Relaxed structures from a DFT study of interstitial H next to interstitial O in Ga2O3 (C2/m); at a 3-fold site of O

They can include metastable forms, forms that only their symmetry keeps from distorting, and reference structures, such as a clean host or a free molecule. Many lattices were held, and may come from another functional. Learned potentials proposed many of the starting structures, and made any amorphous part.

A supercell with the defect (32 Ga, 1 H and 49 O atoms, charge +1), relaxed in r2SCAN:
82
Lattice="-7.5171 -1.5199 5.6388 -6.1283 7.5996 -0.0022 -4.7395 -7.5996 -5.6432" pbc="T T T"
O -8.822 -3.014 -5.282
Ga -6.972 -6.076 -4.592
Ga -6.946 -3.045 -4.59
O -11.239 -1.648 -4.406
O -5.057 -6.073 -4.264
Ga -10.346 -0.077 -4.324
Ga -4.047 -4.557 -3.961
Ga -10.14 -3.064 -3.959
O -7.254 -1.487 -3.466
O -7.284 -7.613 -3.44
O -7.323 -4.559 -3.435
H -8.168 1.283 -3.197
O -9.869 -0.528 -2.569
O -9.653 -6.121 -2.192
O -9.693 -3.126 -2.184
O -3.537 -1.483 -2.198
O -9.1 0.631 -2.235
O -9.692 3.138 -2.198
Ga -6.818 -4.556 -1.675
Ga -12.952 -3.088 -1.678
Ga -6.85 -1.505 -1.679
Ga -12.922 -0.018 -1.675
Ga -6.737 1.55 -1.49
O -11.96 -4.604 -1.369
O -5.849 -3.02 -1.377
O -11.98 -1.567 -1.355
O -5.819 -0.006 -1.362
O -11.929 1.516 -1.414
O -5.802 3.097 -1.363
Ga -10.034 -7.623 -1.061
Ga -10.056 -4.619 -1.045
Ga -3.937 -2.982 -1.046
Ga -10.092 -1.646 -0.983
Ga -3.907 0.024 -1.048
Ga -10.069 1.669 -0.95
O -8.149 -4.567 -0.359
O -14.282 -3.057 -0.374
O -8.193 -1.504 -0.381
O -2.029 0.016 -0.355
O -8.194 4.559 -0.356
O -14.25 -0.011 -0.334
O -8.1 1.617 -0.241
O -16.314 -1.5 0.324
O -10.217 0.02 0.257
O -10.199 -6.121 0.385
O -10.221 -3.086 0.374
O -4.109 -1.501 0.352
O -4.108 1.522 0.354
O -10.241 3.078 0.382
Ga -14.362 -1.577 0.943
Ga -8.335 0.025 1.028
Ga -14.418 1.576 0.99
Ga -8.39 6.051 1.04
Ga -8.332 -3.034 1.051
Ga -8.318 3.053 1.095
O -12.555 -4.56 1.368
O -6.437 -3.027 1.376
O -12.505 -1.504 1.376
O -6.436 0 1.389
O -12.536 1.513 1.37
O -6.411 3.026 1.419
Ga -11.497 0.014 1.645
Ga -11.555 -3.051 1.686
Ga -5.435 -1.514 1.665
Ga -5.422 1.507 1.688
Ga -11.576 3.055 1.682
O -8.672 -4.558 2.205
O -8.745 -1.5 2.165
O -8.746 1.506 2.226
O -8.736 4.546 2.217
O -14.725 0.032 2.255
O -11.075 0.021 3.431
O -11.061 3.047 3.435
O -11.045 6.074 3.421
Ga -8.256 -1.51 3.927
Ga -8.232 1.488 3.985
Ga -14.368 3.072 3.994
O -13.348 4.594 4.231
O -7.218 -0.024 4.275
Ga -11.417 1.541 4.597
Ga -11.432 4.556 4.563
O -9.558 1.518 5.299

A supercell with the defect (32 Ga, 1 H and 49 O atoms, charge +1), relaxed in HSE06:
82
Lattice="-7.5171 -1.5199 5.6388 -6.1283 7.5996 -0.0022 -4.7395 -7.5996 -5.6432" pbc="T T T"
O -8.817 -3.016 -5.274
Ga -6.968 -6.08 -4.59
Ga -6.942 -3.048 -4.587
O -11.23 -1.642 -4.409
O -5.048 -6.08 -4.272
Ga -10.339 -0.079 -4.315
Ga -4.054 -4.56 -3.961
Ga -10.146 -3.065 -3.966
O -7.231 -1.489 -3.467
O -7.261 -7.617 -3.439
O -7.296 -4.562 -3.432
H -8.161 1.283 -3.187
O -9.853 -0.511 -2.56
O -9.677 -6.123 -2.193
O -9.718 -3.124 -2.19
O -3.565 -1.479 -2.204
O -9.127 0.647 -2.237
O -9.724 3.143 -2.197
Ga -6.812 -4.555 -1.671
Ga -12.943 -3.084 -1.678
Ga -6.845 -1.502 -1.679
Ga -12.919 -0.018 -1.673
Ga -6.735 1.55 -1.482
O -11.965 -4.601 -1.364
O -5.857 -3.018 -1.371
O -11.979 -1.563 -1.356
O -5.825 -0.003 -1.356
O -11.938 1.516 -1.405
O -5.807 3.094 -1.358
Ga -10.04 -7.626 -1.064
Ga -10.059 -4.619 -1.052
Ga -3.939 -2.977 -1.051
Ga -3.908 0.027 -1.052
Ga -10.09 -1.647 -0.985
Ga -10.078 1.675 -0.942
O -8.153 -4.569 -0.368
O -14.282 -3.054 -0.386
O -8.193 -1.502 -0.389
O -2.032 0.016 -0.367
O -8.195 4.561 -0.369
O -14.254 -0.016 -0.34
O -8.098 1.617 -0.24
O -16.317 -1.504 0.324
O -10.216 0.022 0.272
O -10.199 -6.12 0.394
O -10.218 -3.079 0.38
O -4.104 -1.505 0.359
O -4.103 1.519 0.364
O -10.24 3.072 0.393
Ga -14.361 -1.583 0.936
Ga -8.332 0.025 1.036
Ga -14.422 1.578 0.988
Ga -8.383 6.047 1.039
Ga -8.328 -3.034 1.054
Ga -8.311 3.047 1.097
O -12.548 -4.561 1.362
O -6.432 -3.03 1.371
O -12.504 -1.505 1.368
O -6.429 -0.001 1.385
O -12.539 1.513 1.366
O -6.402 3.023 1.414
Ga -11.509 0.014 1.643
Ga -11.561 -3.051 1.678
Ga -5.44 -1.517 1.657
Ga -5.424 1.505 1.685
Ga -11.583 3.051 1.68
O -8.653 -4.558 2.205
O -8.718 -1.502 2.17
O -8.721 1.505 2.233
O -8.706 4.542 2.216
O -14.726 0.027 2.262
O -11.099 0.022 3.427
O -11.085 3.046 3.432
O -11.069 6.073 3.415
Ga -8.247 -1.512 3.932
Ga -8.226 1.49 3.992
Ga -14.363 3.069 3.993
O -13.353 4.59 4.233
O -7.224 -0.024 4.278
Ga -11.419 1.541 4.595
Ga -11.435 4.555 4.555
O -9.56 1.517 5.292

A supercell with the defect (32 Ga, 1 H and 49 O atoms, charge +1), relaxed in PBEsol:
82
Lattice="-7.5171 -1.5199 5.6388 -6.1283 7.5996 -0.0022 -4.7395 -7.5996 -5.6432" pbc="T T T"
O -8.82 -3.012 -5.283
Ga -6.973 -6.074 -4.588
Ga -6.942 -3.043 -4.586
O -11.238 -1.651 -4.408
O -5.056 -6.072 -4.263
Ga -10.355 -0.078 -4.34
Ga -4.047 -4.557 -3.961
Ga -10.137 -3.065 -3.959
O -7.257 -1.485 -3.465
O -7.289 -7.613 -3.44
O -7.328 -4.556 -3.433
H -8.199 1.247 -3.155
O -9.862 -0.52 -2.582
O -9.645 -6.121 -2.194
O -9.685 -3.123 -2.185
O -3.528 -1.483 -2.2
O -9.092 0.625 -2.222
O -9.691 3.135 -2.198
Ga -6.818 -4.555 -1.674
Ga -12.952 -3.085 -1.68
Ga -6.848 -1.502 -1.68
Ga -12.923 -0.017 -1.675
Ga -6.728 1.552 -1.489
O -11.963 -4.603 -1.373
O -5.852 -3.019 -1.376
O -11.98 -1.564 -1.36
O -5.816 -0.006 -1.36
O -11.933 1.517 -1.415
O -5.799 3.1 -1.365
Ga -10.036 -7.623 -1.066
Ga -10.058 -4.619 -1.05
Ga -3.938 -2.982 -1.051
Ga -3.904 0.026 -1.052
Ga -10.093 -1.645 -0.988
Ga -10.075 1.671 -0.948
O -8.15 -4.567 -0.357
O -14.28 -3.053 -0.373
O -8.193 -1.501 -0.383
O -2.026 0.016 -0.354
O -8.194 4.557 -0.357
O -14.251 -0.011 -0.331
O -8.095 1.617 -0.24
O -16.318 -1.5 0.316
O -4.109 -1.502 0.35
O -10.218 0.021 0.256
O -10.202 -6.121 0.381
O -10.222 -3.085 0.371
O -4.107 1.522 0.353
O -10.241 3.078 0.382
Ga -14.36 -1.572 0.95
Ga -8.333 0.025 1.03
Ga -14.423 1.571 0.998
Ga -8.392 6.049 1.043
Ga -8.33 -3.036 1.052
Ga -8.314 3.052 1.098
O -12.55 -4.559 1.368
O -6.435 -3.028 1.375
O -12.5 -1.503 1.376
O -6.434 0 1.39
O -12.537 1.513 1.372
O -6.406 3.026 1.42
Ga -11.497 0.016 1.646
Ga -11.553 -3.05 1.686
Ga -5.436 -1.515 1.663
Ga -5.421 1.506 1.687
Ga -11.578 3.053 1.684
O -8.68 -4.559 2.206
O -8.751 -1.501 2.163
O -8.753 1.506 2.225
O -8.742 4.544 2.216
O -14.738 0.024 2.26
O -11.066 0.023 3.43
O -11.052 3.05 3.434
O -11.036 6.075 3.417
Ga -8.255 -1.51 3.924
Ga -8.233 1.489 3.983
Ga -14.369 3.072 3.992
O -13.349 4.594 4.229
O -7.222 -0.024 4.273
Ga -11.415 1.544 4.594
Ga -11.431 4.558 4.557
O -9.557 1.52 5.301

A supercell with the defect (32 Ga, 1 H and 49 O atoms, charge +1), relaxed in RPBE:
82
Lattice="-7.5171 -1.5199 5.6388 -6.1283 7.5996 -0.0022 -4.7395 -7.5996 -5.6432" pbc="T T T"
O -8.832 -3.008 -5.293
Ga -6.987 -6.071 -4.579
Ga -6.953 -3.041 -4.578
O -11.251 -1.657 -4.403
Ga -10.371 -0.074 -4.358
O -5.07 -6.064 -4.247
Ga -4.041 -4.554 -3.963
Ga -10.128 -3.061 -3.95
O -7.304 -1.484 -3.459
O -7.338 -7.611 -3.432
O -7.383 -4.553 -3.428
H -8.189 1.265 -3.171
O -9.884 -0.525 -2.591
O -9.596 -6.121 -2.199
O -9.633 -3.124 -2.185
O -3.471 -1.487 -2.202
O -9.066 0.596 -2.223
O -9.637 3.131 -2.21
Ga -6.824 -4.555 -1.679
Ga -12.962 -3.093 -1.683
Ga -6.857 -1.504 -1.682
Ga -12.926 -0.019 -1.678
Ga -6.72 1.552 -1.484
O -11.957 -4.608 -1.385
O -5.842 -3.02 -1.393
O -11.983 -1.573 -1.366
O -5.806 -0.011 -1.373
O -11.927 1.518 -1.431
O -5.79 3.106 -1.379
Ga -10.024 -7.622 -1.072
Ga -10.05 -4.621 -1.054
Ga -3.93 -2.988 -1.058
Ga -3.894 0.022 -1.057
Ga -10.093 -1.646 -0.99
Ga -10.066 1.663 -0.966
O -14.272 -3.057 -0.359
O -8.186 -1.503 -0.37
O -8.137 -4.563 -0.346
O -14.238 -0.008 -0.321
O -2.013 0.016 -0.338
O -8.187 4.552 -0.345
O -8.087 1.614 -0.236
O -10.228 0.017 0.241
O -16.322 -1.495 0.316
O -4.121 -1.5 0.339
O -4.121 1.524 0.341
O -10.206 -6.125 0.372
O -10.233 -3.094 0.362
O -10.251 3.08 0.366
Ga -14.362 -1.571 0.96
Ga -8.342 0.025 1.031
Ga -14.42 1.576 1.001
Ga -8.338 -3.036 1.057
Ga -8.325 3.055 1.103
Ga -8.407 6.05 1.054
O -12.559 -4.557 1.382
O -6.441 -3.025 1.386
O -12.501 -1.504 1.397
O -6.443 0.001 1.407
O -12.533 1.514 1.383
O -6.415 3.03 1.436
Ga -11.545 -3.052 1.695
Ga -5.431 -1.513 1.67
Ga -11.483 0.016 1.652
Ga -5.418 1.51 1.693
Ga -11.568 3.056 1.687
O -8.722 -4.559 2.21
O -8.803 -1.499 2.165
O -8.801 1.505 2.226
O -8.795 4.544 2.223
O -14.74 0.032 2.261
O -11.018 0.021 3.43
O -11.005 3.052 3.43
O -10.99 6.076 3.414
Ga -8.267 -1.51 3.916
Ga -8.24 1.484 3.976
Ga -14.378 3.075 3.991
O -13.343 4.597 4.215
O -7.215 -0.026 4.264
Ga -11.406 1.547 4.589
Ga -11.424 4.56 4.554
O -9.547 1.521 5.313
